Relaxed surfaces of CdRh2O4 (Fd-3m)

Miller indices refer to the conventional cell with roughly a = 8.7 Å. A slab's termination, or an adsorbate's site, needn't be the most stable one. Unless it was free, the lattice is the bulk crystal's, which may come from another functional.

A (100) slab (12 Cd, 48 O and 24 Rh atoms), relaxed in r2SCAN:
84
Lattice="8.7956 0 0 0 8.7956 0 0 0 27.5733" pbc="T T F"
Cd 1.099 7.696 7.789
O 1.964 2.376 8.226
O 0.235 4.22 8.226
O 6.42 6.832 8.221
O 4.575 8.56 8.221
Rh 6.517 0.038 8.362
O 8.56 0.235 8.437
Rh 8.758 2.279 8.363
Rh 2.237 4.318 8.363
O 2.435 6.361 8.437
Rh 4.478 6.559 8.362
O 6.709 2.087 8.488
O 4.286 4.51 8.488
Cd 3.37 1.168 9.275
Cd 7.624 5.428 9.275
O 6.759 0.166 10.326
O 8.628 2.035 10.328
O 2.367 4.562 10.328
O 4.236 6.431 10.326
Rh 8.792 0.002 10.488
Rh 6.585 2.209 10.494
Rh 4.41 4.388 10.494
Rh 2.203 6.595 10.488
O 0.157 6.752 10.613
O 2.042 8.64 10.613
O 4.558 2.361 10.675
O 6.436 4.235 10.675
Cd 1.099 3.298 11.587
Cd 5.497 7.696 11.596
O 2.042 6.758 12.513
O 0.157 8.635 12.513
O 6.428 2.364 12.581
O 4.566 4.233 12.581
Rh 2.196 0.004 12.673
Rh 4.395 2.202 12.703
Rh 6.599 4.394 12.703
Rh 0.002 6.593 12.673
O 4.231 0.157 12.83
O 6.764 6.439 12.83
O 2.344 2.044 12.854
O 8.65 4.552 12.854
Cd 7.697 1.099 13.787
Cd 3.297 5.497 13.787
O 2.344 0.154 14.719
O 4.231 2.041 14.743
O 6.764 4.555 14.743
O 8.65 6.442 14.719
Rh 2.196 2.195 14.9
Rh 0.002 4.401 14.9
Rh 6.599 6.6 14.871
Rh 4.395 8.792 14.871
O 4.566 6.762 14.992
O 6.428 8.63 14.992
O 0.157 2.36 15.06
O 2.042 4.237 15.06
Cd 5.497 3.298 15.978
Cd 1.099 7.696 15.987
O 6.436 6.759 16.898
O 4.558 8.633 16.898
O 2.042 2.354 16.96
O 0.157 4.243 16.96
Rh 8.792 2.197 17.085
Rh 2.203 4.4 17.085
Rh 4.41 6.607 17.079
Rh 6.585 8.785 17.079
O 8.628 0.164 17.246
O 6.759 2.033 17.247
O 4.236 4.564 17.247
O 2.367 6.433 17.246
Cd 3.37 1.031 18.298
Cd 7.624 5.566 18.298
O 6.709 0.112 19.086
O 8.56 1.964 19.137
O 2.435 4.633 19.137
O 4.286 6.485 19.086
Rh 6.517 2.161 19.212
Rh 4.478 4.435 19.212
Rh 2.237 6.676 19.21
Rh 8.758 8.716 19.21
O 0.235 6.774 19.347
O 1.964 8.618 19.347
O 4.575 2.434 19.353
O 6.42 4.163 19.353
Cd 1.099 3.298 19.784

A (100) slab (6 Cd, 24 O and 12 Rh atoms), relaxed in r2SCAN with the first 14 atoms held:
42
Lattice="6.2194 0 0 0 6.2194 0 0 0 26.6312" pbc="T T F"
Cd 4.665 3.11 11.588
O 0.222 0 12.53
O 2.887 0 12.53
Rh 1.555 1.555 12.687
Rh 1.555 4.665 12.687
O 0.222 3.11 12.845
O 2.887 3.11 12.845
Cd 4.665 0 13.787
O 1.555 1.777 14.729
O 1.555 4.442 14.729
Rh 0 3.11 14.886
Rh 3.11 3.11 14.886
O 4.665 1.777 15.043
O 4.665 4.442 15.043
Cd 1.555 0 7.163
O 3.397 3.11 8.222
O 5.932 3.11 8.222
Rh 4.665 1.594 8.341
Rh 4.665 4.625 8.341
O 3.324 0 8.451
O 6.005 0 8.451
Cd 1.555 3.11 9.312
O 4.665 1.32 10.308
O 4.665 4.9 10.308
Rh 0.012 0 10.479
Rh 3.098 0 10.479
O 1.555 1.326 10.64
O 1.555 4.893 10.64
Cd 1.555 0 15.991
O 3.322 3.11 16.926
O 6.007 3.11 16.926
Rh 4.665 1.572 17.102
Rh 4.665 4.648 17.102
O 3.345 0 17.24
O 5.984 0 17.24
Cd 1.555 3.11 18.348
O 4.665 1.277 19.091
O 4.665 4.942 19.091
Rh 0.009 0 19.199
Rh 3.101 0 19.199
O 1.555 1.239 19.334
O 1.555 4.981 19.334

A (111) slab (12 Cd, 48 O and 24 Rh atoms), relaxed in r2SCAN:
84
Lattice="6.2194 0 0 0 10.7723 0 0 0 29.6143" pbc="T T F"
Rh 4.665 2.626 7.234
Cd 1.555 4.557 8.209
Cd 4.665 9.799 8.204
O 4.665 1.143 8.538
O 3.32 3.456 8.519
O 6.009 3.456 8.519
O 1.555 0.879 8.733
O 4.665 6.31 8.738
O 1.555 6.524 8.707
O 0.197 8.884 8.722
O 2.913 8.884 8.722
Rh 0.019 1.779 9.712
Rh 3.091 1.779 9.712
Rh 4.665 4.512 9.697
Rh 0.001 7.196 9.728
Rh 3.108 7.196 9.728
Rh 1.555 9.873 9.734
O 4.665 2.698 10.7
O 1.555 8.081 10.768
O 0.211 0.15 10.909
O 2.899 0.15 10.909
O 1.555 2.43 10.885
O 3.342 5.496 10.889
O 5.987 5.496 10.889
O 4.665 7.831 10.919
Cd 1.555 4.496 11.642
Cd 4.665 9.872 11.646
Rh 1.555 0.902 12.27
Rh 4.665 6.28 12.261
Cd 4.665 2.69 12.868
Cd 1.555 8.083 12.919
O 0.221 1.671 13.628
O 2.889 1.671 13.628
O 4.665 4.738 13.622
O 3.337 7.048 13.627
O 5.992 7.048 13.627
O 1.555 10.142 13.633
O 1.555 4.484 13.807
O 4.665 9.879 13.818
Rh 3.112 0.006 14.812
Rh 6.217 0.006 14.812
Rh 1.555 2.693 14.807
Rh 3.112 5.38 14.803
Rh 6.217 5.38 14.803
Rh 4.665 8.079 14.807
O 1.555 0.902 15.807
O 4.665 6.279 15.797
O 4.665 0.648 15.992
O 0.221 3.716 15.986
O 2.889 3.716 15.986
O 1.555 6.016 15.981
O 3.337 9.111 15.988
O 5.992 9.111 15.988
Cd 4.665 2.696 16.746
Cd 1.555 8.075 16.695
Rh 1.555 4.484 17.344
Rh 4.665 9.878 17.354
Cd 1.555 0.89 17.972
Cd 4.665 6.286 17.969
O 1.555 2.956 18.73
O 0.211 5.236 18.706
O 2.899 5.236 18.706
O 4.665 8.327 18.695
O 3.342 10.663 18.725
O 5.987 10.663 18.725
O 1.555 8.078 18.846
O 4.665 2.689 18.914
Rh 4.665 0.874 19.917
Rh 0.019 3.607 19.902
Rh 3.091 3.607 19.902
Rh 1.555 6.285 19.88
Rh 0.001 8.963 19.886
Rh 3.108 8.963 19.886
O 1.555 4.508 20.882
O 0.197 7.275 20.893
O 2.913 7.275 20.893
O 1.555 9.634 20.907
O 4.665 9.848 20.877
O 3.32 1.931 21.095
O 6.009 1.931 21.095
O 4.665 4.243 21.076
Cd 1.555 0.829 21.406
Cd 4.665 6.359 21.41
Rh 4.665 2.76 22.38

A (311) slab (16 Cd, 64 O and 32 Rh atoms), relaxed in r2SCAN:
112
Lattice="10.7723 0 0 3.5908 11.9092 0 0 0 24.9878" pbc="T T F"
O 7.356 1.186 7.757
O 9.954 9.834 7.756
O 7.143 4.665 7.918
O 7.853 7.052 7.929
O 0.928 1.319 7.979
O 1.793 4.337 8.005
O 2.704 7.322 7.976
Cd 9.545 1.842 8.094
Rh 6.097 6.277 8.105
Cd 11.374 8.084 8.102
O 3.597 10.27 8.147
Rh 2.496 2.461 8.476
Rh 3.346 5.484 8.498
Rh 5.236 11.441 8.518
Rh 8.856 5.453 8.6
Rh 4.268 8.441 8.557
Rh 11.084 11.275 8.61
Cd 6.22 2.753 8.672
Cd 8.169 9.145 8.704
O 3.262 0.658 8.86
O 4.169 3.594 9.081
O 6.028 9.563 9.119
O 9.821 3.753 9.292
O 10.599 6.336 9.306
O 4.738 6.658 9.331
O 9.021 0.341 9.59
O 11.817 9.615 9.593
Rh 11.599 4.624 9.791
Rh 13.534 10.533 10.008
O 1.888 2.941 10.281
O 2.634 5.417 10.34
O 3.81 8.849 10.434
O 4.586 11.384 10.368
O 10.213 11.514 10.42
O 8.369 5.617 10.49
Cd 4.475 0.273 10.591
O 7.275 2.628 10.732
O 9.149 8.656 10.773
Cd 6.313 6.211 10.917
Rh 3.579 3.774 11.067
Rh 5.489 9.732 11.119
Rh 8.935 3.773 11.169
Rh 9.888 6.793 11.194
Rh 8.063 0.796 11.269
Rh 10.806 9.748 11.292
Cd 0.789 1.397 11.369
Cd 2.678 7.293 11.504
O 10.615 4.9 11.606
O 4.495 2.111 11.84
O 12.474 10.873 11.781
O 9.549 1.989 11.947
O 5.221 4.658 11.92
O 7.156 10.627 11.89
O 11.42 7.927 11.978
O 6.346 8.082 11.971
Rh 6.237 2.958 12.468
Rh 8.126 8.951 12.519
O 8.017 3.827 13.017
O 2.943 3.983 13.01
O 4.814 9.92 13.041
O 7.207 1.282 13.098
O 9.142 7.251 13.068
O 9.868 9.798 13.148
O 1.889 1.037 13.207
O 3.748 7.009 13.382
Cd 11.685 4.616 13.483
Cd 13.574 10.513 13.619
Rh 3.557 2.161 13.696
Rh 6.3 11.113 13.719
Rh 4.475 5.116 13.794
Rh 5.428 8.136 13.819
Rh 8.874 2.178 13.869
Rh 10.785 8.135 13.92
Cd 8.05 5.698 14.071
O 5.214 3.253 14.215
O 7.088 9.281 14.255
Cd 9.888 11.636 14.397
O 5.994 6.293 14.497
O 4.15 0.395 14.568
O 9.777 0.526 14.619
O 10.553 3.06 14.554
O 11.729 6.492 14.647
O 12.475 8.969 14.707
Rh 0.829 1.376 14.98
Rh 2.764 7.285 15.197
O 2.546 2.294 15.395
O 5.342 11.569 15.398
O 9.625 5.252 15.657
O 3.764 5.573 15.681
O 4.542 8.156 15.695
O 8.335 2.346 15.869
O 10.194 8.315 15.906
O 11.101 11.251 16.128
Cd 6.194 2.765 16.284
Cd 8.143 9.156 16.316
Rh 3.279 0.635 16.378
Rh 10.095 3.468 16.431
Rh 5.507 6.456 16.388
Rh 9.127 0.468 16.47
Rh 11.017 6.426 16.49
Rh 11.867 9.448 16.512
O 10.766 1.639 16.84
Cd 2.989 3.825 16.886
Rh 8.266 5.632 16.883
Cd 4.818 10.067 16.894
O 11.659 4.587 17.011
O 12.57 7.572 16.982
O 13.435 10.59 17.009
O 6.51 4.857 17.058
O 7.221 7.244 17.07
O 4.409 2.075 17.232
O 7.007 10.723 17.231

A (211) slab (12 Cd, 48 O and 24 Rh atoms), relaxed in r2SCAN:
84
Lattice="6.2194 0 0 0 15.2343 0 0 0 25.1523" pbc="T T F"
O 1.086 5.325 7.295
Rh 0.406 3.636 7.73
O 3.276 14.149 7.654
O 6.203 14.162 7.661
Rh 1.728 6.934 8.128
Cd 3.977 5.694 8.211
Rh 4.729 15.22 8.154
O 4.828 3.755 8.282
O 4.687 11.793 8.26
O 1.58 11.612 8.37
Cd 4.534 9.732 8.546
O 6.082 1.633 8.695
O 3.504 1.36 8.963
O 2.757 8.643 9.004
Rh 0.042 12.771 8.979
Rh 3.135 12.779 8.993
O 0.131 8.799 9.114
Cd 1.576 0.687 9.659
O 4.723 13.974 9.682
Rh 1.521 10.134 9.791
Rh 4.712 2.623 9.862
Cd 1.562 4.275 9.953
O 1.58 13.722 9.954
O 1.538 6.539 10.053
O 4.648 6.435 10.189
O 0.242 11.485 10.633
O 2.899 11.458 10.61
Rh 3.087 7.616 10.794
Rh 6.201 7.626 10.761
O 3.362 3.75 10.946
O 5.967 3.771 11.007
O 1.527 8.803 11.373
O 4.656 8.653 11.641
O 4.674 1.575 11.652
Cd 4.678 10.837 11.714
Rh 1.571 12.646 11.666
Rh 4.657 5.109 11.752
Cd 4.656 14.665 11.751
O 1.537 1.37 11.86
O 3.331 6.507 12.491
O 5.999 6.48 12.47
Rh 3.105 2.535 12.563
Rh 6.215 2.543 12.589
O 0.221 13.806 12.661
O 2.889 13.833 12.682
O 4.647 3.708 13.292
Cd 1.546 5.648 13.401
Cd 1.568 9.475 13.438
Rh 1.548 15.203 13.401
O 1.564 3.503 13.501
Rh 4.68 7.666 13.487
O 1.546 11.66 13.511
O 4.637 11.51 13.779
O 2.858 1.307 14.145
O 0.253 1.328 14.207
Rh 3.091 12.687 14.391
Rh 6.197 12.696 14.358
O 3.352 8.828 14.519
O 6.008 8.855 14.542
O 1.538 13.878 14.963
O 4.648 13.774 15.099
Cd 4.672 0.803 15.199
O 4.69 6.591 15.198
Rh 1.603 2.455 15.29
Rh 4.63 10.179 15.362
Cd 4.686 4.391 15.494
O 1.613 6.338 15.47
O 3.24 11.514 16.039
O 5.867 11.67 16.148
O 0.394 3.718 16.189
Rh 0.025 7.533 16.16
Rh 3.152 7.541 16.173
O 2.972 3.445 16.457
Cd 1.424 10.581 16.606
O 4.69 8.701 16.782
O 1.719 1.323 16.87
O 1.577 8.519 16.893
Cd 0.868 14.618 16.942
Rh 1.619 5.092 16.998
Rh 4.838 13.379 17.024
Rh 3.516 1.442 17.422
O 0.167 6.163 17.498
O 3.093 6.151 17.491
O 4.196 14.987 17.857
